Relaxed structures from a DFT study of an O vacancy near the interface of SiO2 on the polar faces of 4H-SiC

They can include metastable forms and reference structures, such as a clean host or a free molecule. Learned potentials proposed many of the starting structures, and made any amorphous part.

A periodic cell (C91H8O62Si120), relaxed in r2SCAN:
281
Lattice="11.0972 0 0 -0.4268 11.089 0 -0.8096 0.6209 25.9901" pbc="T T T"
C 4.04 4.638 0.486
C 4.922 1.639 0.634
C 3.162 7.632 0.622
C 10.839 0.117 0.745
C 7.951 1.046 0.722
C 1.875 2.384 0.749
C 0.961 5.306 0.713
C 6.145 6.862 0.682
C 8.267 9.027 0.69
C 2.307 10.565 0.749
C 10.005 3.054 0.767
C 7.021 3.893 0.759
C 9.175 6.072 0.798
C 0.175 8.293 0.794
C 5.295 9.819 0.773
Si 3.614 2.901 1.223
Si 2.742 5.857 1.16
Si 6.586 2.178 1.334
Si 5.723 5.13 1.274
Si 7.843 7.322 1.338
Si 4.87 8.088 1.324
Si 1.887 8.824 1.336
Si 7.026 10.324 1.258
Si 1.447 0.664 1.369
Si 0.596 3.582 1.37
Si 8.729 4.321 1.37
Si -0.234 6.589 1.424
Si 9.974 9.503 1.364
Si 4.025 11.046 1.351
Si 9.624 1.369 1.479
C 2.745 5.844 3.116
C 6.589 2.152 3.224
C 3.614 2.899 3.153
C 8.73 4.357 3.247
C 5.721 5.111 3.18
C 7.87 7.318 3.222
C 4.875 8.072 3.208
C 1.9 8.806 3.225
C 9.995 9.522 3.248
C 7.03 10.312 3.181
C 4.03 11.037 3.231
C 1.462 0.669 3.25
C 9.597 1.389 3.317
C 0.613 3.61 3.251
C -0.226 6.572 3.278
Si 3.18 1.178 3.848
Si 5.305 3.386 3.832
Si 2.336 4.126 3.812
Si 7.433 5.593 3.842
Si 4.445 6.34 3.814
Si 1.493 7.072 3.843
Si 6.588 8.571 3.828
Si 6.167 0.429 3.852
Si 0.205 1.896 3.911
Si 8.294 2.633 3.879
Si 10.44 4.844 3.881
Si 9.577 7.804 3.878
Si 3.603 9.307 3.857
Si 0.614 10.026 3.873
Si 8.722 10.752 3.889
C 6.17 0.415 5.747
C 5.313 3.378 5.736
C 2.343 4.123 5.727
C 7.442 5.593 5.737
C 4.455 6.34 5.721
C 1.494 7.071 5.741
C 6.591 8.563 5.73
C 3.184 1.17 5.753
C 0.201 1.895 5.788
C 8.297 2.629 5.762
C 10.443 4.847 5.762
C 9.585 7.805 5.763
C 3.608 9.301 5.754
C 0.621 10.027 5.769
C 8.725 10.753 5.772
Si 1.482 0.666 6.4
Si 9.579 1.393 6.383
Si 6.587 2.135 6.374
Si 3.614 2.89 6.382
Si 0.64 3.626 6.377
Si 8.728 4.358 6.369
Si 5.731 5.108 6.357
Si 2.764 5.841 6.378
Si -0.215 6.576 6.368
Si 7.866 7.324 6.359
Si 4.886 8.064 6.367
Si 1.909 8.796 6.386
Si 10.011 9.529 6.396
Si 7.017 10.275 6.392
Si 4.038 11.023 6.387
C 8.736 4.353 8.248
C 5.733 5.107 8.243
C -0.207 6.578 8.246
C 7.868 7.328 8.238
C 1.484 0.667 8.291
C 9.582 1.388 8.258
C 6.588 2.123 8.259
C 3.619 2.882 8.284
C 0.649 3.624 8.258
C 2.765 5.838 8.278
C 4.892 8.06 8.265
C 1.913 8.794 8.278
C 10.016 9.532 8.282
C 7.02 10.276 8.287
C 4.04 11.017 8.286
Si 6.999 3.854 8.842
Si 9.168 6.109 8.83
Si 7.88 0.914 8.92
Si 4.889 1.648 8.94
Si 1.916 2.397 8.926
Si 10.045 3.102 8.855
Si 4.04 4.605 8.919
Si 1.06 5.343 8.912
Si 6.17 6.827 8.891
Si 3.195 7.562 8.918
Si 0.204 8.298 8.904
Si 8.303 9.042 8.908
Si 5.316 9.78 8.925
Si 2.338 10.519 8.918
Si -0.658 11.262 8.912
C 10.061 3.087 10.719
C 6.995 3.842 10.695
C 9.172 6.112 10.68
C 7.888 0.915 10.836
C 1.918 2.403 10.835
C 4.049 4.604 10.829
C 1.064 5.336 10.824
C 6.176 6.823 10.791
C 3.204 7.563 10.827
C 0.204 8.29 10.797
C 8.306 9.039 10.805
C 5.321 9.778 10.833
C 2.337 10.519 10.808
C -0.658 11.268 10.807
C 4.891 1.645 10.871
Si 8.743 4.347 11.114
Si 1.483 0.669 11.419
Si 5.782 5.085 11.401
Si -0.246 6.554 11.403
Si 7.892 7.292 11.398
Si 1.908 8.793 11.429
Si 10.024 9.537 11.409
Si 9.597 1.417 11.468
Si 6.616 2.157 11.463
Si 3.613 2.895 11.506
Si 0.615 3.615 11.465
Si 2.778 5.839 11.465
Si 4.913 8.053 11.475
Si 7.031 10.272 11.458
Si 4.033 10.992 11.486
C 8.753 4.327 12.839
C 1.49 0.669 13.278
C 5.83 5.07 13.283
C -0.268 6.522 13.303
C 7.915 7.261 13.294
C 1.894 8.788 13.306
C 10.031 9.548 13.282
C 6.632 2.166 13.401
C 0.581 3.617 13.423
C 2.802 5.852 13.374
C 4.935 8.046 13.422
C 7.035 10.269 13.353
C 4.033 10.973 13.407
C 9.597 1.438 13.457
C 3.6 2.912 13.47
Si 7.651 5.429 13.813
Si 8.369 2.869 13.902
Si 10.21 4.784 13.865
Si 4.577 6.289 13.948
Si 1.435 7.063 13.908
Si 9.613 7.801 13.855
Si 0.633 10.036 13.901
Si 6.179 0.417 13.984
Si 3.178 1.139 13.973
Si 0.24 1.865 14.01
Si 5.363 3.405 13.984
Si 2.268 4.186 14.049
Si 6.679 8.513 13.986
Si 3.574 9.211 14.044
Si 8.744 10.758 13.966
C 8.734 4.401 15.165
H 1.266 7.137 15.354
O 9.564 7.911 15.487
O 0.69 10.205 15.549
O 6.046 0.416 15.602
O 2.976 1.022 15.606
O 5.528 3.616 15.618
O 4.845 6.157 15.579
O 7.01 8.529 15.621
O 8.754 10.474 15.6
O 0.448 1.652 15.673
O 2.039 4.467 15.668
O 3.356 8.956 15.667
Si 1.553 0.538 16.237
Si 8.512 8.956 16.163
H 8.717 4.443 16.252
Si 5.234 4.908 16.558
H 10.401 1.69 17.101
Si 2.443 5.142 17.093
O 2.484 6.755 17.077
Si 3.11 8.252 17.123
Si 6.222 0.729 17.164
O 7.429 1.796 17.306
O 3.917 4.582 17.439
O 6.339 5.245 17.69
O 8.804 8.833 17.725
O 4.876 1.409 17.788
O 4.567 8.183 17.808
O 1.248 11.496 17.84
O 9.987 1.434 17.938
O 6.132 10.386 17.873
O 2.097 9.09 18.073
O 1.516 4.615 18.305
Si 8.605 2.117 18.372
O 8.794 3.734 18.53
Si 5.627 9.049 18.653
Si 1.489 10.311 18.95
O 9.069 6.433 18.952
Si 8.434 7.937 19.02
O 6.812 8.018 19.066
Si 4.534 2.205 19.168
O 2.968 2.616 19.3
Si 5.985 4.985 19.297
O 5.495 3.455 19.417
Si 1.848 3.73 19.633
Si 8.851 4.947 19.642
O 8.119 1.409 19.749
O 0.068 10.031 19.661
H 4.976 5.917 19.792
O 4.905 9.565 19.992
O 0.428 3.104 20.107
O 7.325 5.089 20.214
O 2.521 10.626 20.18
O 4.93 1.169 20.336
O 9.019 8.674 20.322
Si 4.07 10.748 20.686
Si 10.088 9.766 20.839
O 2.379 4.677 20.869
Si -0.712 3.768 21.095
Si 8.636 1.214 21.263
O 9.287 11.086 21.329
O 9.413 2.593 21.652
O 1.061 6.81 21.727
Si 1.565 5.312 22.123
O -0.247 9.104 22.11
O 7.334 0.947 22.209
O 4.525 10.645 22.238
O 0.194 4.422 22.312
Si 0.184 7.704 22.761
Si 5.614 11.528 23.07
O 9.961 6.832 23.186
O 2.427 5.465 23.494
O 5.2 1.574 23.824
O 8.819 4.484 24.092
O 1.125 7.938 24.061
O 4.086 3.711 24.205
O 9.741 2.037 24.282
O 5.013 6.007 24.273
O 3.919 8.211 24.258
O 6.655 8.25 24.264
O 2.374 10.136 24.326
O 8.7 10.373 24.321
O 6.158 10.668 24.313
O -0.014 11.251 24.323
O 2.6 1.601 24.361
Si 9.586 5.9 24.454
Si 3.618 5.18 24.576
Si 4.058 2.217 24.739
Si 5.294 7.519 24.803
Si 2.43 8.584 24.768
Si 7.306 9.67 24.827
Si 1.483 11.335 24.897
Si 9.615 11.635 24.868
Si 8.788 3.133 25.026
O 7.435 2.151 25.313
O -0.102 5.674 25.27
O 8.55 6.791 25.339
H 0.985 3.014 25.644
H 6.238 4.498 25.653
H -0.651 8.869 25.688
H 4.453 10.45 25.67

A periodic cell (C91H8O62Si120, charge +2), relaxed in r2SCAN:
281
Lattice="11.0972 0 0 -0.4268 11.089 0 -0.8096 0.6209 25.9901" pbc="T T T"
C 4.057 4.628 0.504
C 4.924 1.628 0.635
C 3.16 7.617 0.613
C 7.955 1.031 0.73
C 0.965 5.296 0.722
C 6.152 6.857 0.691
C 8.271 9.023 0.693
C 2.308 10.555 0.746
C 10.843 0.11 0.755
C 1.88 2.378 0.755
C 10.006 3.05 0.779
C 7.029 3.884 0.77
C 9.172 6.061 0.817
C 0.175 8.284 0.792
C 5.296 9.809 0.776
Si 3.619 2.89 1.237
Si 2.746 5.848 1.171
Si 6.592 2.169 1.341
Si 5.738 5.125 1.298
Si 4.87 8.079 1.329
Si 1.887 8.812 1.338
Si 7.025 10.314 1.272
Si 1.454 0.658 1.378
Si 0.601 3.575 1.384
Si 8.729 4.314 1.397
Si -0.232 6.581 1.433
Si 7.847 7.317 1.353
Si 9.977 9.494 1.375
Si 4.027 11.035 1.358
Si 9.624 1.361 1.496
C 2.747 5.839 3.12
C 6.591 2.146 3.227
C 3.618 2.894 3.158
C 5.726 5.108 3.192
C 7.871 7.316 3.232
C 4.873 8.067 3.21
C 1.901 8.801 3.224
C 7.03 10.307 3.187
C 4.03 11.032 3.234
C 1.465 0.664 3.254
C 9.599 1.385 3.326
C 0.616 3.606 3.258
C 8.732 4.352 3.263
C -0.226 6.568 3.284
C 9.997 9.518 3.253
Si 5.308 3.382 3.84
Si 2.338 4.122 3.82
Si 4.446 6.337 3.822
Si 1.493 7.069 3.849
Si 6.587 8.567 3.836
Si 6.167 0.425 3.857
Si 3.182 1.174 3.854
Si 0.208 1.893 3.919
Si 8.295 2.629 3.89
Si 10.442 4.841 3.892
Si 7.436 5.591 3.856
Si 9.579 7.801 3.887
Si 3.603 9.302 3.861
Si 0.616 10.022 3.877
Si 8.723 10.747 3.897
C 5.313 3.379 5.742
C 2.344 4.124 5.732
C 7.442 5.594 5.747
C 4.454 6.341 5.727
C 1.493 7.071 5.745
C 6.589 8.563 5.735
C 6.17 0.416 5.751
C 3.184 1.171 5.757
C 0.201 1.896 5.793
C 8.297 2.63 5.77
C 10.443 4.848 5.771
C 9.585 7.806 5.77
C 3.607 9.301 5.757
C 0.622 10.028 5.772
C 8.725 10.754 5.777
Si 1.482 0.667 6.402
Si 9.58 1.395 6.386
Si 6.586 2.136 6.377
Si 3.613 2.892 6.385
Si 0.641 3.628 6.382
Si 8.728 4.36 6.375
Si 5.73 5.109 6.361
Si 2.763 5.843 6.382
Si -0.215 6.577 6.373
Si 7.865 7.326 6.364
Si 4.885 8.065 6.37
Si 1.908 8.796 6.388
Si 10.011 9.531 6.398
Si 7.015 10.277 6.394
Si 4.037 11.024 6.388
C 5.73 5.113 8.249
C 7.865 7.334 8.243
C 1.483 0.672 8.295
C 9.582 1.395 8.262
C 6.585 2.13 8.263
C 3.617 2.888 8.289
C 0.649 3.631 8.264
C 8.735 4.36 8.256
C 2.763 5.843 8.285
C -0.209 6.583 8.253
C 4.89 8.064 8.27
C 1.91 8.798 8.283
C 10.015 9.537 8.286
C 7.017 10.282 8.289
C 4.037 11.022 8.288
Si 6.997 3.861 8.841
Si 9.166 6.118 8.832
Si 7.878 0.921 8.913
Si 4.887 1.653 8.936
Si 1.914 2.403 8.926
Si 10.045 3.111 8.854
Si 4.038 4.611 8.92
Si 1.058 5.35 8.916
Si 6.168 6.833 8.892
Si 3.192 7.567 8.919
Si 0.201 8.304 8.904
Si 8.3 9.049 8.904
Si 5.312 9.785 8.92
Si 2.334 10.525 8.916
Si -0.659 11.269 8.909
C 10.061 3.105 10.722
C 6.992 3.853 10.7
C 9.168 6.126 10.688
C 7.885 0.927 10.829
C 1.914 2.413 10.842
C 4.045 4.613 10.838
C 1.06 5.35 10.839
C 6.173 6.832 10.799
C 3.199 7.57 10.834
C 0.198 8.301 10.8
C 8.3 9.05 10.806
C 5.314 9.786 10.832
C 2.331 10.527 10.811
C -0.661 11.279 10.806
C 4.888 1.652 10.872
Si 8.74 4.362 11.11
Si 1.477 0.679 11.416
Si 9.596 1.434 11.446
Si 6.613 2.166 11.448
Si 5.778 5.095 11.397
Si -0.252 6.57 11.407
Si 7.889 7.307 11.397
Si 1.901 8.802 11.424
Si 10.018 9.548 11.401
Si 7.025 10.285 11.438
Si 3.611 2.901 11.497
Si 0.616 3.629 11.465
Si 2.775 5.848 11.468
Si 4.908 8.063 11.466
Si 4.026 11 11.476
C 8.749 4.349 12.84
C 1.482 0.682 13.284
C 5.827 5.081 13.298
C -0.28 6.546 13.322
C 7.907 7.282 13.31
C 1.883 8.798 13.307
C 10.019 9.568 13.279
C 7.026 10.29 13.335
C 9.596 1.468 13.429
C 6.632 2.177 13.398
C 0.585 3.637 13.447
C 2.802 5.862 13.398
C 4.928 8.06 13.426
C 4.023 10.982 13.406
C 3.6 2.916 13.474
Si 7.648 5.452 13.807
Si 8.369 2.88 13.88
Si 10.212 4.805 13.859
Si 4.577 6.308 13.939
Si 1.428 7.078 13.913
Si 9.602 7.831 13.872
Si 0.622 10.047 13.894
Si 8.736 10.802 13.916
Si 6.17 0.428 13.962
Si 3.17 1.145 13.971
Si 0.232 1.88 14.004
Si 5.36 3.405 13.958
Si 6.668 8.543 13.971
Si 3.561 9.223 14.029
Si 2.283 4.187 14.053
C 8.736 4.411 15.155
H 1.261 7.143 15.363
O 9.532 7.993 15.514
O 0.676 10.205 15.55
O 6.023 0.432 15.59
O 2.964 1.03 15.614
O 5.518 3.597 15.632
O 4.871 6.171 15.603
O 6.983 8.608 15.618
O 8.734 10.586 15.561
O 0.421 1.657 15.681
O 2.149 4.422 15.714
O 3.331 8.95 15.66
Si 8.482 9.08 16.116
Si 1.533 0.541 16.22
H 8.769 4.429 16.242
Si 5.217 4.892 16.511
Si 6.179 0.777 17.131
H 10.42 1.736 17.081
Si 2.455 5.141 17.121
O 2.445 6.745 17.118
Si 3.072 8.25 17.099
O 7.45 1.773 17.284
O 3.983 4.677 17.546
O 4.898 1.59 17.741
O 8.704 9.103 17.705
O 6.344 5.157 17.785
O 4.537 8.15 17.782
O 1.213 11.498 17.832
O 5.962 10.468 17.933
O 10.048 1.628 17.976
O 2.099 9.095 18.081
Si 8.593 2.149 18.343
O 1.538 4.572 18.346
O 8.7 6.519 18.344
O 8.654 3.802 18.476
Si 7.895 5.181 18.636
Si 5.5 9.093 18.653
Si 8.327 8.048 18.846
Si 1.446 10.307 18.928
O 6.737 8.138 19.07
Si 4.485 2.159 19.187
O 2.911 2.514 19.292
Si 5.579 5.038 19.438
O 5.278 3.498 19.636
Si 1.881 3.681 19.643
O 0.017 9.983 19.602
O 8.128 1.507 19.755
H 4.595 6.049 19.772
O 7.076 5.302 20.037
O 4.737 9.479 20.008
O 0.481 2.967 20.187
O 9.12 8.387 20.191
O 2.421 10.661 20.201
O 4.935 1.075 20.268
Si 3.973 10.704 20.707
Si 10.066 9.576 20.754
O 2.401 4.567 20.915
Si 8.562 1.022 21.221
O 9.133 10.845 21.184
Si -0.261 3.096 21.572
O 9.51 2.315 21.741
O 0.956 6.596 21.734
O -0.255 8.973 22.033
O 7.266 0.855 22.149
Si 1.663 5.23 22.207
O 4.439 10.634 22.249
O 0.411 4.121 22.558
Si 0.161 7.6 22.762
Si 5.555 11.483 23.084
O 9.932 6.758 23.188
O 2.523 5.502 23.515
O 5.199 1.577 23.807
O 1.157 7.886 23.995
O 8.837 4.438 24.074
O 4.076 3.694 24.199
O 2.608 1.571 24.339
O 9.784 2.046 24.303
O 5.07 5.986 24.293
O 3.928 8.174 24.253
O 6.668 8.247 24.261
O 2.351 10.1 24.312
O 8.683 10.399 24.307
O 6.137 10.641 24.304
O -0.015 11.251 24.302
Si 9.558 5.865 24.488
Si 3.686 5.168 24.635
Si 4.056 2.201 24.752
Si 5.316 7.51 24.819
Si 2.435 8.55 24.761
Si 7.306 9.667 24.838
Si 1.483 11.31 24.901
Si 9.622 11.627 24.894
Si 8.794 3.117 25.056
O 7.459 2.114 25.312
O -0.109 5.678 25.272
O 8.506 6.74 25.35
H 0.991 3.009 25.65
H 6.259 4.499 25.665
H -0.657 8.859 25.686
H 4.452 10.439 25.674

A periodic cell (C91H8O62Si120, charge +1, net moment 1 μB), relaxed in r2SCAN:
281
Lattice="11.0972 0 0 -0.4268 11.089 0 -0.8096 0.6209 25.9901" pbc="T T T"
C 4.058 4.619 0.508
C 4.928 1.62 0.642
C 3.165 7.612 0.617
C 7.955 1.028 0.73
C 0.966 5.29 0.72
C 6.153 6.849 0.691
C 8.272 9.014 0.694
C 2.312 10.55 0.749
C 10.845 0.101 0.757
C 1.882 2.371 0.753
C 10.007 3.042 0.78
C 7.029 3.879 0.771
C 9.178 6.057 0.811
C 0.179 8.278 0.793
C 5.298 9.803 0.778
Si 3.621 2.883 1.233
Si 2.749 5.841 1.164
Si 6.593 2.164 1.342
Si 5.736 5.118 1.292
Si 7.849 7.31 1.347
Si 4.873 8.073 1.325
Si 1.891 8.807 1.334
Si 7.029 10.309 1.264
Si 1.454 0.65 1.373
Si 0.601 3.567 1.376
Si 8.733 4.308 1.386
Si -0.229 6.575 1.429
Si 9.979 9.488 1.37
Si 4.029 11.03 1.357
Si 9.628 1.354 1.489
C 2.75 5.833 3.119
C 6.594 2.142 3.23
C 3.619 2.887 3.159
C 5.729 5.102 3.191
C 7.874 7.31 3.229
C 4.877 8.061 3.21
C 1.904 8.795 3.224
C 7.033 10.302 3.185
C 4.033 11.026 3.236
C 1.467 0.659 3.254
C 9.601 1.379 3.324
C 0.618 3.6 3.256
C 8.735 4.347 3.259
C -0.222 6.563 3.282
C 9.999 9.511 3.252
Si 5.31 3.377 3.837
Si 2.34 4.116 3.814
Si 4.448 6.331 3.817
Si 1.497 7.063 3.844
Si 6.591 8.562 3.83
Si 6.171 0.419 3.853
Si 3.184 1.168 3.85
Si 0.21 1.886 3.913
Si 8.299 2.624 3.884
Si 10.445 4.835 3.885
Si 7.439 5.585 3.85
Si 9.581 7.795 3.882
Si 3.606 9.297 3.857
Si 0.618 10.017 3.872
Si 8.726 10.742 3.891
C 6.173 0.41 5.749
C 5.316 3.374 5.74
C 2.347 4.118 5.729
C 7.446 5.589 5.744
C 4.457 6.336 5.725
C 1.497 7.066 5.743
C 6.593 8.558 5.732
C 3.187 1.165 5.755
C 0.204 1.891 5.79
C 8.301 2.625 5.767
C 10.447 4.843 5.767
C 9.588 7.8 5.767
C 3.611 9.296 5.755
C 0.625 10.022 5.77
C 8.728 10.749 5.775
Si 1.485 0.661 6.397
Si 9.583 1.39 6.382
Si 6.59 2.131 6.371
Si 3.616 2.886 6.38
Si 0.644 3.622 6.375
Si 8.733 4.354 6.37
Si 5.734 5.104 6.356
Si 2.766 5.837 6.376
Si -0.212 6.572 6.367
Si 7.869 7.321 6.359
Si 4.888 8.06 6.365
Si 1.911 8.791 6.383
Si 10.014 9.525 6.394
Si 7.019 10.271 6.389
Si 4.04 11.019 6.382
C 5.735 5.108 8.244
C -0.205 6.579 8.248
C 7.869 7.33 8.239
C 1.486 0.666 8.29
C 9.585 1.39 8.26
C 6.59 2.124 8.258
C 3.621 2.882 8.284
C 0.653 3.626 8.258
C 8.74 4.355 8.254
C 2.766 5.838 8.28
C 4.894 8.061 8.266
C 1.913 8.793 8.278
C 10.017 9.531 8.283
C 7.022 10.278 8.285
C 4.041 11.017 8.283
Si 7.002 3.855 8.836
Si 9.17 6.114 8.828
Si 7.882 0.916 8.912
Si 4.892 1.648 8.931
Si 1.916 2.397 8.919
Si 10.052 3.105 8.853
Si 4.043 4.606 8.913
Si 1.06 5.344 8.908
Si 6.172 6.828 8.886
Si 3.195 7.563 8.912
Si 0.205 8.299 8.9
Si 8.302 9.044 8.903
Si 5.317 9.783 8.915
Si 2.338 10.519 8.912
Si -0.656 11.262 8.905
C 10.072 3.098 10.723
C 6.999 3.847 10.693
C 9.172 6.123 10.681
C 7.89 0.924 10.828
C 1.918 2.406 10.831
C 4.051 4.607 10.828
C 1.061 5.344 10.827
C 6.177 6.829 10.791
C 3.202 7.566 10.825
C 0.202 8.296 10.796
C 8.301 9.047 10.807
C 5.319 9.787 10.824
C 2.335 10.522 10.806
C -0.658 11.271 10.8
C 4.894 1.648 10.864
Si 8.747 4.356 11.101
Si 1.48 0.672 11.41
Si 9.602 1.426 11.446
Si 6.618 2.162 11.449
Si 5.787 5.09 11.388
Si -0.249 6.565 11.403
Si 7.892 7.301 11.396
Si 1.905 8.797 11.421
Si 10.02 9.542 11.4
Si 7.026 10.285 11.446
Si 3.612 2.892 11.484
Si 0.631 3.626 11.469
Si 2.774 5.84 11.45
Si 4.913 8.066 11.453
Si 4.03 10.999 11.473
C 8.763 4.341 12.828
C 1.481 0.675 13.273
C 5.832 5.078 13.287
C -0.274 6.539 13.315
C 7.911 7.274 13.306
C 1.887 8.792 13.306
C 10.021 9.56 13.275
C 7.024 10.293 13.348
C 9.603 1.458 13.422
C 6.636 2.179 13.398
C 3.601 2.901 13.44
C 2.799 5.855 13.367
C 4.932 8.069 13.398
C 4.025 10.983 13.399
C 0.617 3.638 13.472
Si 7.67 5.438 13.805
Si 8.385 2.873 13.875
Si 5.342 3.397 13.938
Si 10.229 4.79 13.853
Si 4.561 6.32 13.882
Si 1.434 7.067 13.903
Si 9.605 7.822 13.871
Si 0.621 10.042 13.89
Si 8.74 10.79 13.929
Si 6.162 0.437 13.983
Si 3.164 1.138 13.966
Si 0.237 1.875 14.002
Si 6.672 8.538 13.975
Si 3.568 9.228 14.022
Si 2.336 4.183 14.07
C 8.796 4.372 15.14
H 1.288 7.101 15.357
O 4.773 6.212 15.53
O 9.536 7.973 15.509
O 0.667 10.202 15.541
O 5.965 0.487 15.604
O 2.938 1.03 15.602
O 5.364 3.605 15.598
O 6.987 8.597 15.617
O 8.741 10.559 15.569
O 0.405 1.656 15.668
O 3.356 8.981 15.655
O 2.401 4.418 15.763
Si 8.488 9.052 16.139
Si 1.507 0.541 16.224
H 8.835 4.384 16.222
Si 5.412 5.005 16.369
H 10.23 1.913 17.003
O 6.821 5.314 17.027
O 2.496 6.789 17.114
Si 3.122 8.299 17.108
Si 6.062 0.843 17.16
Si 2.611 5.203 17.153
O 7.304 1.859 17.326
O 4.297 4.963 17.672
O 8.728 9.053 17.718
O 4.744 1.607 17.77
O 4.588 8.164 17.777
O 1.175 11.485 17.826
O 9.912 1.892 17.915
O 5.864 10.532 17.943
O 2.141 9.134 18.085
Si 8.438 2.254 18.406
O 1.788 4.594 18.38
Si 7.604 5.282 18.462
O 8.619 6.517 18.553
O 8.305 3.866 18.698
Si 5.484 9.151 18.689
Si 8.325 8.074 18.933
Si 1.426 10.314 18.944
Si 4.293 2.116 19.24
O 6.758 8.314 19.165
O 2.701 2.382 19.361
Si 4.882 5.072 19.366
O 6.382 5.593 19.491
O -0.005 9.975 19.59
O 8.102 1.421 19.747
O 4.967 3.518 19.691
Si 1.746 3.64 19.712
H 3.941 5.976 19.994
O 4.644 9.469 20.011
O 0.245 3.216 20.089
O 2.368 10.656 20.24
O 4.87 1.065 20.291
O 9.13 8.428 20.261
Si 3.922 10.694 20.743
Si 10.08 9.618 20.8
O 2.358 4.463 20.987
Si 8.597 1.074 21.245
O 9.159 10.873 21.24
Si -0.737 3.64 21.356
O 9.464 2.352 21.744
O 1.015 6.597 21.754
O -0.194 8.991 22.043
O 7.267 0.828 22.151
Si 1.571 5.147 22.248
O 4.433 10.613 22.269
O 0.301 4.15 22.544
Si 0.198 7.597 22.749
Si 5.571 11.469 23.076
O 9.951 6.785 23.195
O 2.471 5.434 23.553
O 5.201 1.548 23.816
O 1.163 7.88 24.017
O 8.813 4.455 24.094
O 4.13 3.687 24.226
O 9.761 2.034 24.321
O 5.044 5.988 24.291
O 3.936 8.191 24.259
O 6.673 8.229 24.268
O 2.359 10.103 24.321
O 8.69 10.38 24.319
O 6.137 10.625 24.313
O -0.014 11.233 24.322
O 2.613 1.576 24.359
Si 9.575 5.87 24.473
Si 3.666 5.15 24.625
Si 4.069 2.19 24.752
Si 5.311 7.504 24.815
Si 2.438 8.552 24.76
Si 7.31 9.654 24.834
Si 1.485 11.313 24.899
Si 9.621 11.624 24.884
Si 8.786 3.116 25.047
O 7.435 2.131 25.319
O -0.104 5.661 25.277
O 8.537 6.76 25.35
H 0.991 3.003 25.648
H 6.251 4.488 25.666
H -0.651 8.853 25.688
H 4.453 10.434 25.676
